Relaxed point defects in Ca2BiSbCs2 (P4/nmm)

Each is one defect in a periodic cell, named by the atoms that it adds and removes. Nearby atoms may have rearranged, and its site needn't be the most stable one. Unless it was free, the lattice is the bulk crystal's, which may come from another functional.

Bi in place of one Cs atom (Bi9Ca16Cs15Sb8, charge -2), loosely relaxed in r2SCAN+rVV10:
48
Lattice="10.8846 0 0 0 10.8846 0 0 0 17.6187" pbc="T T T"
Cs 6.805 6.801 1.112
Cs 7.018 1.28 1.178
Cs 1.284 7.014 1.179
Bi 0.378 0.379 1.472
Sb 4.186 4.183 2.711
Sb 9.477 4.303 2.817
Sb 9.381 9.376 2.763
Sb 4.308 9.474 2.817
Ca 9.696 1.434 4.107
Ca 1.439 9.693 4.105
Ca 4.061 1.401 4.172
Ca 1.405 4.053 4.17
Ca 6.837 4.154 4.385
Ca 4.158 6.834 4.384
Ca 9.576 6.837 4.517
Ca 6.841 9.571 4.518
Bi 6.866 1.442 6.02
Bi 1.446 6.86 6.019
Bi 1.423 1.416 6.12
Bi 6.848 6.844 6.202
Cs 9.606 4.044 7.521
Cs 4.09 4.086 7.535
Cs 4.048 9.598 7.521
Cs 9.646 9.639 7.556
Cs 1.367 1.37 10.049
Cs 6.794 1.358 9.951
Cs 1.355 6.795 9.952
Cs 6.805 6.804 10.039
Bi 4.103 4.104 11.507
Bi 9.487 4.092 11.483
Bi 4.091 9.488 11.484
Bi 9.479 9.481 11.536
Ca 4.1 1.348 13.19
Ca 9.485 1.359 13.2
Ca 1.348 4.101 13.19
Ca 1.358 9.486 13.199
Ca 6.801 4.077 13.307
Ca 4.077 6.801 13.307
Ca 9.497 6.759 13.313
Ca 6.759 9.498 13.314
Sb 1.357 1.358 14.649
Sb 6.779 1.351 14.882
Sb 1.35 6.779 14.882
Sb 6.775 6.775 14.888
Cs 9.481 9.476 16.313
Cs 3.946 3.942 16.537
Cs 9.882 3.582 16.749
Cs 3.578 9.88 16.751

Bi in place of one Cs atom (Bi9Ca16Cs15Sb8, charge -4), loosely relaxed in r2SCAN+rVV10:
48
Lattice="10.8846 0 0 0 10.8846 0 0 0 17.6187" pbc="T T T"
Cs 6.806 6.806 1.12
Cs 6.801 1.36 1.262
Cs 1.368 6.817 1.263
Bi 1.364 1.361 1.555
Sb 4.314 4.312 2.807
Sb 9.305 4.309 2.81
Sb 4.317 9.299 2.812
Sb 9.299 9.299 2.809
Ca 3.85 1.365 3.843
Ca 9.765 1.359 3.839
Ca 1.37 3.839 3.829
Ca 1.363 9.767 3.839
Ca 6.806 4.133 4.522
Ca 4.135 6.802 4.524
Ca 9.482 6.807 4.522
Ca 6.811 9.476 4.526
Bi 6.809 1.363 5.964
Bi 1.366 6.806 5.966
Bi 1.364 1.362 6.085
Bi 6.809 6.803 6.368
Cs 3.972 3.973 7.414
Cs 9.641 3.977 7.4
Cs 3.976 9.636 7.406
Cs 9.64 9.636 7.416
Cs 6.8 1.36 9.879
Cs 1.358 6.805 9.882
Cs 1.355 1.362 10.048
Cs 6.798 6.804 10.12
Bi 4.118 4.119 11.513
Bi 9.483 4.119 11.504
Bi 4.119 9.482 11.509
Bi 9.483 9.484 11.515
Ca 4.128 1.357 13.186
Ca 9.474 1.36 13.186
Ca 1.357 4.129 13.185
Ca 1.36 9.475 13.188
Ca 6.802 4.096 13.373
Ca 4.097 6.801 13.378
Ca 9.505 6.799 13.373
Ca 6.8 9.505 13.378
Sb 1.359 1.36 14.518
Sb 6.802 1.358 14.917
Sb 1.357 6.8 14.917
Sb 6.802 6.799 14.902
Cs 3.63 3.629 16.807
Cs 9.982 3.626 16.81
Cs 3.622 9.987 16.815
Cs 9.976 9.977 16.807

Bi in place of one Cs atom (Bi9Ca16Cs15Sb8, charge +1, atomic moments summing to 0.6 μB), relaxed in r2SCAN+rVV10:
48
Lattice="10.8846 0 0 0 10.8846 0 0 0 17.6187" pbc="T T T"
Cs 1.362 1.356 1.125
Cs 6.801 1.367 1.195
Cs 1.359 6.802 1.195
Cs 6.802 6.798 1.19
Sb 4.094 4.092 2.672
Sb 9.51 4.093 2.68
Sb 4.093 9.51 2.68
Sb 9.511 9.51 2.674
Ca 4.091 1.36 4.285
Ca 9.512 1.359 4.284
Ca 1.361 4.09 4.284
Ca 4.089 6.799 4.35
Ca 1.359 9.51 4.285
Ca 6.803 9.514 4.347
Ca 6.801 4.088 4.354
Ca 9.515 6.801 4.351
Bi 1.358 1.357 5.945
Bi 6.802 1.357 6.028
Bi 1.36 6.8 6.028
Bi 6.802 6.802 6.057
Cs 3.937 3.938 7.565
Cs 9.673 3.935 7.606
Cs 3.944 9.663 7.601
Cs 9.651 9.652 7.556
Cs 6.797 1.378 9.87
Cs 1.368 6.815 9.87
Cs 6.773 6.776 9.876
Bi 1.273 1.265 11.502
Bi 3.964 3.967 11.494
Bi 9.393 4.222 11.529
Bi 4.211 9.403 11.533
Bi 9.703 9.705 11.51
Ca 4.189 1.279 13.194
Ca 1.27 4.19 13.183
Ca 9.37 1.495 13.251
Ca 6.736 4.097 13.272
Ca 4.089 6.739 13.27
Ca 9.54 6.864 13.284
Ca 1.487 9.373 13.266
Ca 6.861 9.547 13.282
Sb 1.348 1.355 14.615
Sb 6.774 1.374 14.929
Sb 1.368 6.772 14.928
Sb 6.815 6.823 14.859
Cs 4.095 4.102 16.472
Cs 9.454 4.163 16.49
Cs 4.167 9.45 16.493
Cs 9.5 9.507 16.484

Bi in place of one Cs atom (Bi9Ca16Cs15Sb8, charge -1, atomic moments summing to 0.6 μB), relaxed in r2SCAN+rVV10:
48
Lattice="10.8846 0 0 0 10.8846 0 0 0 17.6187" pbc="T T T"
Cs 6.791 6.786 1.086
Cs 6.921 1.368 1.151
Cs 1.375 6.913 1.151
Bi 0.528 0.57 1.669
Sb 4.156 4.152 2.696
Sb 9.501 4.172 2.747
Sb 4.182 9.495 2.748
Sb 9.476 9.474 2.721
Ca 4.012 1.395 4.199
Ca 1.401 4.003 4.2
Ca 9.662 1.423 4.331
Ca 6.821 4.12 4.349
Ca 4.126 6.818 4.349
Ca 1.426 9.664 4.312
Ca 9.591 6.8 4.41
Ca 6.804 9.583 4.411
Bi 6.827 1.408 6.014
Bi 1.414 6.823 6.01
Bi 6.863 6.855 6.083
Bi 1.426 1.416 6.229
Cs 4.096 4.091 7.557
Cs 9.59 4.091 7.578
Cs 4.095 9.58 7.576
Cs 9.583 9.572 7.608
Cs 6.793 1.36 9.967
Cs 1.358 6.796 9.966
Cs 6.796 6.795 10.002
Cs 1.355 1.358 10.097
Bi 4.103 4.104 11.507
Bi 9.479 4.097 11.499
Bi 4.096 9.48 11.498
Bi 9.474 9.475 11.533
Ca 4.096 1.346 13.181
Ca 9.488 1.353 13.189
Ca 1.346 4.096 13.182
Ca 1.353 9.489 13.189
Ca 6.795 4.083 13.304
Ca 4.082 6.795 13.304
Ca 9.491 6.77 13.311
Ca 6.769 9.493 13.31
Sb 1.355 1.355 14.663
Sb 6.785 1.349 14.879
Sb 1.349 6.785 14.88
Sb 6.781 6.782 14.903
Cs 9.599 9.597 16.375
Cs 3.912 3.908 16.503
Cs 9.792 3.753 16.572
Cs 3.76 9.791 16.573

Bi in place of one Cs atom (Bi9Ca16Cs15Sb8, charge -3, atomic moments summing to 0.6 μB), relaxed in r2SCAN+rVV10:
48
Lattice="10.8846 0 0 0 10.8846 0 0 0 17.6187" pbc="T T T"
Cs 6.806 6.805 1.113
Cs 6.802 1.363 1.235
Cs 1.366 6.809 1.236
Bi 1.377 1.348 1.647
Sb 9.415 4.192 2.739
Sb 4.199 9.417 2.741
Sb 4.312 4.306 2.803
Sb 9.298 9.304 2.804
Ca 9.726 1.316 3.994
Ca 3.894 1.407 4.001
Ca 1.412 3.875 3.975
Ca 1.318 9.729 3.984
Ca 6.84 4.117 4.463
Ca 4.118 6.837 4.46
Ca 9.495 6.771 4.457
Ca 6.772 9.494 4.466
Bi 6.809 1.364 5.964
Bi 1.363 6.803 5.954
Bi 1.366 1.362 6.168
Bi 6.808 6.805 6.273
Cs 4.014 4.019 7.466
Cs 9.615 4.004 7.467
Cs 4 9.604 7.471
Cs 9.6 9.591 7.467
Cs 6.801 1.363 9.896
Cs 1.357 6.805 9.893
Cs 1.356 1.364 10.083
Cs 6.801 6.804 10.071
Bi 4.122 4.126 11.508
Bi 9.479 4.125 11.513
Bi 4.123 9.481 11.515
Bi 9.479 9.482 11.509
Ca 4.122 1.364 13.173
Ca 9.479 1.357 13.175
Ca 1.362 4.124 13.173
Ca 1.356 9.481 13.175
Ca 6.798 4.104 13.362
Ca 4.103 6.8 13.365
Ca 9.499 6.806 13.362
Ca 6.804 9.5 13.364
Sb 1.359 1.361 14.541
Sb 6.8 1.36 14.908
Sb 1.357 6.801 14.909
Sb 6.801 6.801 14.918
Cs 9.92 3.69 16.663
Cs 3.685 9.922 16.666
Cs 3.671 3.667 16.762
Cs 9.941 9.936 16.76

Bi in place of one Ca atom (Bi9Ca15Cs16Sb8, charge -3), relaxed in r2SCAN+rVV10:
48
Lattice="10.8846 0 0 0 10.8846 0 0 0 17.6187" pbc="T T T"
Cs 6.601 1.334 1.242
Cs 6.908 6.716 1.223
Cs 1.267 6.761 1.219
Cs 1.588 1.359 1.265
Sb 4.11 9.044 2.137
Sb 4.082 4.332 2.536
Sb 9.535 4.051 2.805
Sb 9.535 9.593 2.824
Bi 4.092 0.527 3.939
Ca 4.089 6.858 4.313
Ca 1.529 3.904 4.368
Ca 6.637 3.896 4.354
Ca 9.533 6.827 4.372
Ca 1.529 9.726 4.39
Ca 6.651 9.714 4.368
Ca 9.526 1.393 4.516
Bi 1.4 6.821 6.027
Bi 6.781 6.819 6.025
Bi 1.133 1.449 6.432
Bi 7.015 1.461 6.418
Cs 4.085 3.897 7.477
Cs 9.523 4.218 7.586
Cs 9.513 9.535 7.56
Cs 4.085 9.796 7.571
Cs 1.39 6.818 9.909
Cs 6.765 6.824 9.907
Cs 1.293 1.384 10.104
Cs 6.885 1.387 10.101
Bi 4.081 4.11 11.544
Bi 9.525 4.118 11.585
Bi 4.084 9.537 11.571
Bi 9.523 9.528 11.578
Ca 4.082 1.39 13.259
Ca 9.525 1.385 13.291
Ca 1.358 4.108 13.274
Ca 6.806 4.11 13.274
Ca 4.083 6.818 13.252
Ca 9.524 6.821 13.291
Ca 1.353 9.542 13.274
Ca 6.809 9.543 13.276
Sb 1.356 1.392 14.888
Sb 6.806 1.393 14.885
Sb 1.354 6.819 14.876
Sb 6.809 6.819 14.881
Cs 4.071 9.531 16.201
Cs 4.082 4.205 16.455
Cs 9.525 4.035 16.579
Cs 9.514 9.578 16.608

Bi in place of one Ca atom (Bi9Ca15Cs16Sb8, charge -2, atomic moments summing to 0.5 μB), loosely relaxed in r2SCAN+rVV10:
48
Lattice="10.8846 0 0 0 10.8846 0 0 0 17.6187" pbc="T T T"
Cs 1.289 6.817 1.175
Cs 6.874 6.795 1.178
Cs 1.658 1.389 1.295
Cs 6.523 1.37 1.275
Sb 4.079 9.253 2.295
Sb 4.08 4.4 2.495
Sb 9.528 4.057 2.772
Sb 9.536 9.549 2.807
Ca 6.633 3.937 4.307
Ca 1.525 3.953 4.317
Ca 4.085 6.867 4.315
Bi 4.126 0.6 4.359
Ca 9.527 1.376 4.409
Ca 9.533 6.79 4.358
Ca 1.497 9.622 4.391
Ca 6.704 9.602 4.38
Bi 1.395 6.792 6.045
Bi 6.783 6.783 6.036
Bi 1.195 1.412 6.296
Bi 6.96 1.408 6.294
Cs 4.083 3.941 7.496
Cs 9.517 4.184 7.555
Cs 9.527 9.507 7.554
Cs 4.084 9.625 7.662
Cs 1.372 6.817 9.953
Cs 6.783 6.821 9.951
Cs 1.31 1.39 10.056
Cs 6.856 1.39 10.06
Bi 4.081 4.103 11.529
Bi 9.524 4.109 11.563
Bi 9.523 9.542 11.553
Bi 4.082 9.552 11.599
Ca 4.083 6.813 13.249
Ca 4.081 1.401 13.279
Ca 9.525 1.383 13.29
Ca 1.359 4.103 13.27
Ca 6.805 4.106 13.27
Ca 9.523 6.826 13.275
Ca 6.82 9.55 13.279
Ca 1.343 9.552 13.277
Sb 1.357 1.39 14.903
Sb 6.806 1.391 14.899
Sb 1.355 6.822 14.863
Sb 6.809 6.822 14.867
Cs 4.079 9.504 16.247
Cs 4.08 4.186 16.398
Cs 9.527 4.041 16.555
Cs 9.526 9.585 16.578

Cs in place of one Sb atom (Bi8Ca16Cs17Sb7, charge +2), relaxed in r2SCAN+rVV10:
48
Lattice="10.8846 0 0 0 10.8846 0 0 0 17.6187" pbc="T T T"
Cs 1.539 6.807 1.164
Cs 6.768 6.796 1.236
Cs 2.06 1.364 1.31
Cs 6.422 1.358 1.25
Sb 9.652 4.065 2.589
Sb 9.648 9.538 2.579
Sb 4.212 4.097 2.769
Sb 4.209 9.504 2.773
Ca 9.648 6.803 4.249
Ca 9.651 1.356 4.277
Ca 1.457 4.088 4.324
Ca 6.96 4.074 4.329
Ca 1.451 9.515 4.323
Ca 6.963 9.525 4.327
Ca 4.201 6.798 4.406
Ca 4.227 1.36 4.501
Bi 1.448 1.358 6.009
Bi 6.984 1.357 6.04
Bi 1.436 6.802 6.016
Bi 6.97 6.8 6.008
Cs 4.172 4.1 7.567
Cs 9.627 4.084 7.563
Cs 4.173 9.499 7.567
Cs 9.626 9.518 7.566
Cs 1.348 1.357 9.871
Cs 6.768 1.359 9.886
Cs 1.351 6.801 9.889
Cs 6.771 6.8 9.897
Bi 4.017 4.027 11.518
Bi 9.489 4.037 11.479
Bi 4.016 9.575 11.506
Bi 9.49 9.565 11.494
Ca 9.471 6.798 13.047
Ca 4.023 6.803 13.118
Ca 4.069 1.355 13.223
Ca 9.439 1.362 13.168
Ca 1.304 4.075 13.176
Ca 6.757 4.061 13.184
Ca 1.31 9.528 13.178
Ca 6.753 9.542 13.185
Sb 6.715 6.801 14.742
Sb 1.322 6.8 14.782
Sb 6.783 1.36 14.927
Cs 4.167 4.261 16.43
Cs 9.361 4.739 16.379
Cs 9.373 8.871 16.368
Cs 4.179 9.334 16.434
Cs 9.733 1.361 17.457

Cs in place of one Sb atom (Bi8Ca16Cs17Sb7, charge +4), loosely relaxed in r2SCAN+rVV10:
48
Lattice="10.8846 0 0 0 10.8846 0 0 0 17.6187" pbc="T T T"
Cs 1.545 6.801 1.226
Cs 6.411 1.348 1.302
Cs 6.773 6.784 1.328
Cs 2.016 1.349 1.487
Sb 9.655 4.05 2.595
Sb 9.657 9.54 2.605
Sb 4.218 4.09 2.8
Sb 4.219 9.498 2.789
Ca 9.653 1.354 4.3
Ca 1.456 4.082 4.332
Ca 6.97 4.064 4.34
Ca 9.646 6.792 4.254
Ca 1.464 9.5 4.333
Ca 6.966 9.514 4.335
Ca 4.21 6.797 4.414
Ca 4.245 1.347 4.517
Bi 1.462 1.348 5.992
Bi 6.994 1.345 6.027
Bi 1.438 6.79 5.991
Bi 6.981 6.786 6.02
Cs 4.179 4.096 7.517
Cs 9.632 4.075 7.519
Cs 4.177 9.493 7.511
Cs 9.632 9.514 7.522
Cs 1.347 6.816 9.739
Cs 1.342 1.371 9.771
Cs 6.764 1.366 9.759
Cs 6.765 6.816 9.844
Bi 4.029 4.057 11.497
Bi 9.474 4.055 11.478
Bi 4.023 9.575 11.496
Bi 9.47 9.565 11.486
Ca 4.315 1.373 13.035
Ca 9.193 1.369 13.006
Ca 1.309 4.338 12.972
Ca 1.304 9.285 12.982
Ca 9.408 6.811 13.116
Ca 6.749 4.12 13.238
Ca 4.058 6.813 13.181
Ca 6.747 9.502 13.247
Sb 1.311 6.807 14.825
Sb 6.704 6.807 14.809
Sb 6.776 1.371 14.957
Cs 4.218 4.309 16.54
Cs 9.321 4.772 16.478
Cs 9.327 8.835 16.493
Cs 4.224 9.297 16.545
Cs 9.732 1.354 17.53

Cs in place of one Sb atom (Bi8Ca16Cs17Sb7, charge -2), loosely relaxed in r2SCAN+rVV10:
48
Lattice="10.8846 0 0 0 10.8846 0 0 0 17.6187" pbc="T T T"
Cs 1.391 6.825 1.049
Cs 6.77 1.382 1.099
Cs 6.663 6.727 1.212
Cs 1.597 1.391 1.565
Sb 9.568 4.085 2.739
Sb 4.153 4.082 2.835
Sb 4.145 9.503 2.782
Sb 9.566 9.518 2.753
Ca 9.574 1.357 4.323
Ca 9.566 6.803 4.329
Ca 1.409 9.505 4.346
Ca 4.164 1.347 4.42
Ca 1.401 4.109 4.37
Ca 6.871 4.073 4.392
Ca 4.127 6.801 4.409
Ca 6.854 9.511 4.365
Bi 1.413 1.353 6.034
Bi 6.88 1.345 6.084
Bi 1.393 6.813 6.09
Bi 6.863 6.801 6.082
Cs 9.564 4.083 7.505
Cs 9.575 9.532 7.536
Cs 4.12 4.098 7.619
Cs 4.116 9.5 7.604
Cs 1.468 1.418 9.937
Cs 6.707 1.369 9.952
Cs 1.396 6.766 9.984
Cs 6.762 6.792 9.98
Bi 9.526 4.192 11.281
Bi 9.484 9.48 11.348
Bi 4.145 9.563 11.487
Bi 4.066 4.062 11.566
Ca 9.538 1.447 12.814
Ca 1.359 9.609 13.01
Ca 9.519 6.803 13.138
Ca 6.872 4.051 13.197
Ca 4.037 6.822 13.229
Ca 6.84 9.547 13.206
Ca 1.272 3.994 13.318
Ca 4.008 1.385 13.408
Sb 7.019 1.349 14.827
Sb 6.774 6.787 14.769
Sb 1.291 6.962 14.808
Cs 0.128 1.021 15.983
Cs 4.204 4.24 16.539
Cs 4.141 9.425 16.507
Cs 9.272 4.434 16.563
Cs 9.052 9.077 16.685

Cs in place of one Sb atom (Bi8Ca16Cs17Sb7, charge +3, atomic moments summing to 0.2 μB), relaxed in r2SCAN+rVV10:
48
Lattice="10.8846 0 0 0 10.8846 0 0 0 17.6187" pbc="T T T"
Cs 1.539 6.802 1.203
Cs 6.4 1.35 1.286
Cs 6.766 6.786 1.285
Cs 2.023 1.354 1.411
Sb 9.643 4.055 2.589
Sb 9.641 9.538 2.587
Sb 4.202 4.092 2.779
Sb 4.202 9.5 2.778
Ca 9.639 1.352 4.29
Ca 1.447 4.086 4.33
Ca 6.952 4.066 4.333
Ca 9.64 6.797 4.252
Ca 1.444 9.502 4.33
Ca 6.954 9.519 4.331
Ca 4.193 6.795 4.41
Ca 4.226 1.354 4.508
Bi 6.977 1.35 6.036
Bi 1.443 1.351 5.996
Bi 1.426 6.793 6.009
Bi 6.965 6.792 6.01
Cs 4.172 4.1 7.538
Cs 9.622 4.079 7.541
Cs 4.171 9.494 7.537
Cs 9.62 9.516 7.542
Cs 1.355 1.365 9.813
Cs 6.781 1.365 9.825
Cs 1.354 6.81 9.816
Cs 6.78 6.81 9.868
Bi 4.032 4.043 11.503
Bi 9.496 4.047 11.484
Bi 4.029 9.58 11.5
Bi 9.496 9.572 11.493
Ca 4.191 1.369 13.132
Ca 9.342 1.368 13.101
Ca 1.321 4.198 13.082
Ca 4.047 6.81 13.14
Ca 9.457 6.809 13.077
Ca 1.32 9.418 13.088
Ca 6.763 4.087 13.205
Ca 6.764 9.531 13.21
Sb 1.328 6.805 14.804
Sb 6.72 6.805 14.767
Sb 6.786 1.368 14.938
Cs 9.354 4.76 16.42
Cs 9.36 8.841 16.43
Cs 4.201 4.287 16.487
Cs 4.209 9.317 16.491
Cs 9.714 1.356 17.495

Cs in place of one Sb atom (Bi8Ca16Cs17Sb7, charge +1, atomic moments summing to 0.2 μB), loosely relaxed in r2SCAN+rVV10:
48
Lattice="10.8846 0 0 0 10.8846 0 0 0 17.6187" pbc="T T T"
Cs 1.534 6.832 1.125
Cs 6.379 1.348 1.193
Cs 6.771 6.799 1.207
Cs 2.044 1.347 1.286
Sb 9.637 4.074 2.59
Sb 9.63 9.528 2.6
Sb 4.206 4.104 2.776
Sb 4.208 9.5 2.798
Ca 9.637 1.36 4.266
Ca 1.445 4.087 4.314
Ca 6.953 4.075 4.33
Ca 9.637 6.799 4.26
Ca 1.444 9.516 4.324
Ca 6.951 9.524 4.341
Ca 4.194 6.799 4.414
Ca 4.215 1.361 4.493
Bi 1.435 1.36 6.002
Bi 6.972 1.36 6.046
Bi 1.429 6.799 6.023
Bi 6.961 6.795 6.02
Cs 4.164 4.096 7.596
Cs 9.624 4.08 7.575
Cs 4.163 9.506 7.59
Cs 9.622 9.524 7.591
Cs 1.363 1.349 9.904
Cs 6.764 1.357 9.934
Cs 1.358 6.817 9.94
Cs 6.764 6.811 9.932
Bi 9.466 4.069 11.425
Bi 4.044 4.03 11.512
Bi 4.032 9.572 11.512
Bi 9.5 9.556 11.492
Ca 9.485 6.795 13.031
Ca 9.55 1.393 13.137
Ca 1.289 3.987 13.14
Ca 4.029 6.803 13.115
Ca 6.773 4.056 13.169
Ca 6.766 9.553 13.188
Ca 3.959 1.346 13.292
Ca 1.332 9.643 13.252
Sb 1.326 6.776 14.731
Sb 6.732 6.798 14.74
Sb 6.82 1.37 14.884
Cs 9.394 4.719 16.349
Cs 4.156 4.248 16.403
Cs 9.43 8.873 16.354
Cs 4.198 9.29 16.45
Cs 9.719 1.355 17.436

Cs in place of one Sb atom (Bi8Ca16Cs17Sb7, charge -1, atomic moments summing to 0.6 μB), loosely relaxed in r2SCAN+rVV10:
48
Lattice="10.8846 0 0 0 10.8846 0 0 0 17.6187" pbc="T T T"
Cs 6.787 1.381 1.095
Cs 1.412 6.745 1.083
Cs 6.703 6.724 1.236
Cs 1.64 1.416 1.608
Sb 9.579 4.088 2.733
Sb 9.587 9.528 2.736
Sb 4.165 4.094 2.817
Sb 4.16 9.507 2.777
Ca 9.573 1.367 4.332
Ca 9.579 6.806 4.334
Ca 4.186 1.353 4.422
Ca 1.409 4.119 4.383
Ca 6.881 4.076 4.391
Ca 4.135 6.809 4.405
Ca 1.421 9.503 4.358
Ca 6.872 9.522 4.359
Bi 1.422 1.365 6.024
Bi 6.886 1.353 6.084
Bi 1.405 6.813 6.084
Bi 6.869 6.808 6.055
Cs 9.577 9.538 7.523
Cs 4.134 4.111 7.635
Cs 9.566 4.081 7.553
Cs 4.122 9.502 7.607
Cs 1.452 1.418 9.948
Cs 6.699 1.375 9.963
Cs 1.359 6.779 9.986
Cs 6.758 6.803 9.961
Bi 9.469 9.497 11.272
Bi 9.485 4.18 11.354
Bi 4.105 9.559 11.491
Bi 4.036 4.06 11.587
Ca 9.559 1.388 12.909
Ca 9.503 6.868 13.121
Ca 1.295 9.64 13.069
Ca 6.825 4.07 13.195
Ca 4.019 6.832 13.203
Ca 6.854 9.556 13.168
Ca 1.241 4.02 13.319
Ca 4.008 1.341 13.404
Sb 6.985 1.351 14.833
Sb 6.745 6.803 14.778
Sb 1.281 6.95 14.816
Cs 0.178 1.071 16.038
Cs 4.136 4.189 16.466
Cs 9.304 4.391 16.484
Cs 4.179 9.361 16.472
Cs 9.075 9.029 16.61

Cs in place of one Bi atom (Bi7Ca16Cs17Sb8, charge +2), relaxed in r2SCAN+rVV10:
48
Lattice="10.8846 0 0 0 10.8846 0 0 0 17.6187" pbc="T T T"
Cs 1.345 1.358 1.019
Cs 6.78 1.36 1.044
Cs 1.347 6.804 1.045
Cs 6.779 6.802 1.051
Sb 4.01 4.025 2.694
Sb 9.482 4.042 2.664
Sb 4.009 9.576 2.685
Sb 9.486 9.567 2.679
Ca 9.466 6.801 4.134
Ca 1.3 4.062 4.25
Ca 4.009 6.803 4.196
Ca 4.042 1.356 4.31
Ca 9.463 1.365 4.259
Ca 6.747 4.057 4.257
Ca 1.306 9.545 4.254
Ca 6.744 9.552 4.256
Bi 6.695 6.806 5.894
Bi 1.317 6.801 5.95
Bi 6.786 1.361 6.103
Cs 9.341 4.718 7.521
Cs 9.351 8.897 7.487
Cs 4.138 4.241 7.58
Cs 4.153 9.353 7.591
Cs 9.784 1.368 8.633
Cs 1.541 6.808 10.022
Cs 6.464 1.36 10.13
Cs 6.794 6.797 10.088
Cs 2.044 1.367 10.247
Bi 9.663 4.067 11.406
Bi 9.658 9.538 11.404
Bi 4.225 4.109 11.606
Bi 4.223 9.496 11.603
Ca 9.657 1.36 13.197
Ca 9.657 6.801 13.178
Ca 1.464 4.095 13.251
Ca 6.973 4.079 13.252
Ca 4.213 6.802 13.326
Ca 1.464 9.51 13.25
Ca 6.971 9.524 13.251
Ca 4.24 1.36 13.406
Sb 1.462 1.359 14.828
Sb 6.978 6.802 14.84
Sb 6.987 1.358 14.865
Sb 1.447 6.804 14.851
Cs 4.171 4.096 16.43
Cs 9.626 4.08 16.414
Cs 4.173 9.508 16.426
Cs 9.623 9.527 16.423

Cs in place of one Bi atom (Bi7Ca16Cs17Sb8, charge +4), relaxed in r2SCAN+rVV10:
48
Lattice="10.8846 0 0 0 10.8846 0 0 0 17.6187" pbc="T T T"
Cs 1.354 1.368 0.931
Cs 6.8 1.363 0.919
Cs 1.359 6.804 0.897
Cs 6.789 6.808 1.001
Sb 4.035 4.044 2.68
Sb 9.494 4.049 2.674
Sb 4.033 9.578 2.672
Sb 9.491 9.568 2.674
Ca 1.321 9.285 4.05
Ca 4.324 1.369 4.116
Ca 9.219 1.365 4.102
Ca 1.324 4.334 4.057
Ca 4.071 6.81 4.235
Ca 9.423 6.81 4.196
Ca 6.76 4.116 4.31
Ca 6.759 9.502 4.305
Bi 1.334 6.813 5.998
Bi 6.702 6.811 5.959
Bi 6.791 1.365 6.137
Cs 9.33 4.774 7.644
Cs 9.321 8.885 7.619
Cs 4.219 4.297 7.699
Cs 4.22 9.309 7.702
Cs 9.734 1.391 8.74
Cs 1.54 6.807 10.093
Cs 6.423 1.349 10.189
Cs 6.784 6.793 10.183
Cs 1.997 1.349 10.375
Bi 9.644 4.063 11.429
Bi 9.644 9.536 11.422
Bi 4.207 4.096 11.622
Bi 4.206 9.489 11.622
Ca 9.642 1.353 13.212
Ca 9.64 6.797 13.185
Ca 1.449 4.087 13.253
Ca 6.956 4.071 13.263
Ca 4.206 6.792 13.332
Ca 1.449 9.499 13.257
Ca 6.956 9.511 13.261
Ca 4.231 1.352 13.417
Sb 1.452 1.35 14.813
Sb 6.977 1.347 14.841
Sb 1.435 6.792 14.819
Sb 6.971 6.79 14.851
Cs 4.17 4.089 16.377
Cs 9.621 4.075 16.373
Cs 4.167 9.502 16.368
Cs 9.622 9.519 16.376

Cs in place of one Bi atom (Bi7Ca16Cs17Sb8, charge -2), loosely relaxed in r2SCAN+rVV10:
48
Lattice="10.8846 0 0 0 10.8846 0 0 0 17.6187" pbc="T T T"
Cs 1.315 1.261 1.042
Cs 6.865 1.346 1.113
Cs 6.825 6.826 1.111
Cs 1.372 6.889 1.093
Sb 4.147 4.124 2.509
Sb 9.457 4.085 2.481
Sb 4.055 9.478 2.651
Sb 9.561 9.54 2.71
Ca 1.317 4.031 3.932
Ca 3.992 1.375 4.092
Ca 6.82 4.078 4.197
Ca 9.575 6.749 4.257
Ca 4.065 6.773 4.253
Ca 6.798 9.573 4.275
Ca 9.649 1.439 4.359
Ca 1.353 9.634 4.458
Bi 6.821 6.836 5.908
Bi 6.679 1.417 5.979
Bi 1.389 6.596 5.998
Cs 1.625 2.502 7.176
Cs 4.18 9.426 7.628
Cs 9.147 4.328 7.672
Cs 9.351 9.394 7.669
Cs 4.549 4.475 7.773
Cs 6.79 1.286 9.93
Cs 1.338 6.81 9.955
Cs 6.845 6.885 10.099
Cs 1.329 1.114 10.459
Bi 4.076 4.023 11.543
Bi 9.509 4.017 11.524
Bi 4.09 9.443 11.587
Bi 9.507 9.434 11.646
Ca 1.347 4.027 13.239
Ca 6.793 4.021 13.241
Ca 4.095 1.294 13.266
Ca 9.486 1.306 13.292
Ca 4.077 6.737 13.284
Ca 9.522 6.713 13.3
Ca 1.361 9.419 13.335
Ca 6.79 9.459 13.326
Sb 1.358 1.298 14.825
Sb 6.782 1.314 14.897
Sb 1.359 6.711 14.9
Sb 6.792 6.724 14.887
Cs 4.064 4.031 16.361
Cs 9.503 4.044 16.369
Cs 4.095 9.48 16.455
Cs 9.497 9.467 16.459
